Relaxed point defects in ThOs2Si2 (I4/mmm)

Each is one defect in a periodic cell, named by the atoms that it adds and removes. Nearby atoms may have rearranged, and its site needn't be the most stable one. Unless it was free, the lattice is the bulk crystal's, which may come from another functional.

One interstitial H atom (HOs4Si4Th2), relaxed in PBEsol with the lattice free:
11
Lattice="4.2149 4.2053 0 -8.4297 -8.4106 9.7532 14.7567 10.5086 -14.6299" pbc="T T T"
Th 12.53 8.345 -9.839
Si 10.497 6.27 -8.514
Os 8.394 6.218 -7.355
Os 10.501 8.321 -7.32
H 8.394 6.218 -4.23
Os 4.179 2.013 -2.522
Os 6.286 4.116 -2.506
Th 4.258 4.091 -0.086
Si 2.076 1.961 1.239
Si -0.054 -0.088 3.554
Si -6.344 -6.395 8.431
